Relaxed structures from a DFT study of atomic P adsorbed on Al-terminated Al3Ta(110)

They can include metastable forms and reference structures, such as a clean host or a free molecule. Learned potentials proposed many of the starting structures, and made any amorphous part.

A slab (Al66PTa18), relaxed in rev-vdW-DF2 with the first 48 atoms held:
85
Lattice="10.8783 0 0 -2.7196 12.8247 0 0 0 22.5" pbc="T T F"
Al 1.36 2.138 6
Al 4.079 2.138 6
Al 6.799 2.138 6
Al 9.518 2.138 6
Al -1.36 6.412 6
Al 1.36 6.412 6
Al 4.079 6.412 6
Al 6.799 6.412 6
Al -1.36 10.687 6
Al 1.36 10.687 6
Al 4.079 10.687 6
Al 6.799 10.687 6
Al 0 0 7.36
Ta 2.72 0 7.36
Al 5.439 0 7.36
Ta 8.159 0 7.36
Ta 0 4.275 7.36
Al 2.72 4.275 7.36
Ta 5.439 4.275 7.36
Al 8.159 4.275 7.36
Al 0 8.55 7.36
Ta 2.72 8.55 7.36
Al 5.439 8.55 7.36
Ta 8.159 8.55 7.36
Al 1.36 2.138 8.72
Al 4.079 2.138 8.72
Al 6.799 2.138 8.72
Al 9.518 2.138 8.72
Al -1.36 6.412 8.72
Al 1.36 6.412 8.72
Al 4.079 6.412 8.72
Al 6.799 6.412 8.72
Al -1.36 10.687 8.72
Al 1.36 10.687 8.72
Al 4.079 10.687 8.72
Al 6.799 10.687 8.72
Ta 0 0 10.079
Al 2.72 0 10.079
Ta 5.439 0 10.079
Al 8.159 0 10.079
Al 0 4.275 10.079
Ta 2.72 4.275 10.079
Al 5.439 4.275 10.079
Ta 8.159 4.275 10.079
Ta 0 8.55 10.079
Al 2.72 8.55 10.079
Ta 5.439 8.55 10.079
Al 8.159 8.55 10.079
Al 1.357 2.143 11.409
Al 4.077 2.14 11.411
Al 6.801 2.141 11.41
Al 9.52 2.144 11.409
Al 4.074 6.417 11.399
Al 6.804 6.417 11.4
Al -1.361 10.686 11.408
Al 1.362 10.688 11.407
Al 4.081 10.694 11.411
Al 6.798 10.693 11.409
Al -1.353 6.396 11.478
Al 1.353 6.396 11.479
Ta 8.157 0.007 12.785
Ta 0 4.27 12.846
Ta 5.437 4.271 12.779
Ta 2.729 8.558 12.776
Ta 8.15 8.559 12.774
Ta 0.001 12.817 12.794
Al 0 8.556 12.948
Al -0.002 0.003 13
Al 5.44 0.002 12.997
Al 2.725 4.3 12.984
Al 8.152 4.304 12.982
Al 5.44 8.563 12.992
Al 1.367 2.132 14.044
Al 4.077 2.137 14.049
Al 6.8 2.14 14.048
Al 9.511 2.135 14.043
Al 4.12 6.425 14.038
Al 6.757 6.426 14.039
Al 4.079 10.687 14.049
Al 6.798 10.69 14.048
Al -1.367 10.691 14.054
Al 1.369 10.688 14.055
Al 1.47 6.537 14.206
Al 9.407 6.539 14.207
P -0.001 5.277 15.419

A slab (Al66PTa18), relaxed in rev-vdW-DF2 with the first 48 atoms held:
85
Lattice="10.8783 0 0 -2.7196 12.8247 0 0 0 22.5" pbc="T T F"
Al 1.36 2.138 6
Al 4.079 2.138 6
Al 6.799 2.138 6
Al 9.518 2.138 6
Al -1.36 6.412 6
Al 1.36 6.412 6
Al 4.079 6.412 6
Al 6.799 6.412 6
Al -1.36 10.687 6
Al 1.36 10.687 6
Al 4.079 10.687 6
Al 6.799 10.687 6
Al 0 0 7.36
Ta 2.72 0 7.36
Al 5.439 0 7.36
Ta 8.159 0 7.36
Ta 0 4.275 7.36
Al 2.72 4.275 7.36
Ta 5.439 4.275 7.36
Al 8.159 4.275 7.36
Al 0 8.55 7.36
Ta 2.72 8.55 7.36
Al 5.439 8.55 7.36
Ta 8.159 8.55 7.36
Al 1.36 2.138 8.72
Al 4.079 2.138 8.72
Al 6.799 2.138 8.72
Al 9.518 2.138 8.72
Al -1.36 6.412 8.72
Al 1.36 6.412 8.72
Al 4.079 6.412 8.72
Al 6.799 6.412 8.72
Al -1.36 10.687 8.72
Al 1.36 10.687 8.72
Al 4.079 10.687 8.72
Al 6.799 10.687 8.72
Ta 0 0 10.079
Al 2.72 0 10.079
Ta 5.439 0 10.079
Al 8.159 0 10.079
Al 0 4.275 10.079
Ta 2.72 4.275 10.079
Al 5.439 4.275 10.079
Ta 8.159 4.275 10.079
Ta 0 8.55 10.079
Al 2.72 8.55 10.079
Ta 5.439 8.55 10.079
Al 8.159 8.55 10.079
Al 1.359 2.141 11.408
Al 4.076 2.142 11.413
Al 6.79 2.136 11.417
Al 9.512 2.13 11.411
Al -1.362 6.418 11.418
Al 1.351 6.406 11.413
Al 4.062 6.407 11.397
Al 6.801 6.419 11.438
Al -1.364 10.678 11.42
Al 1.35 10.694 11.413
Al 4.063 10.696 11.396
Al 6.801 10.682 11.439
Ta 2.723 0.021 12.778
Ta 0.003 4.255 12.774
Ta 5.42 4.303 12.801
Ta 8.149 8.547 12.82
Ta 2.657 8.551 12.763
Al 5.322 8.553 12.843
Ta 5.418 12.795 12.798
Al 0.015 0.043 12.973
Al 5.423 0.024 12.995
Al 8.176 4.221 12.978
Al 2.703 4.261 12.989
Al -0.03 8.55 13.047
Al 4.038 6.406 14.046
Al 4.033 10.7 14.043
Al 1.361 2.137 14.057
Al 6.796 2.131 14.075
Al 9.506 2.126 14.068
Al 4.09 2.154 14.062
Al -1.34 6.346 14.062
Al 6.85 6.289 14.137
Al 1.334 6.41 14.052
Al 1.333 10.693 14.051
Al -1.343 10.75 14.063
Al 6.846 10.809 14.146
P 6.553 8.545 14.919
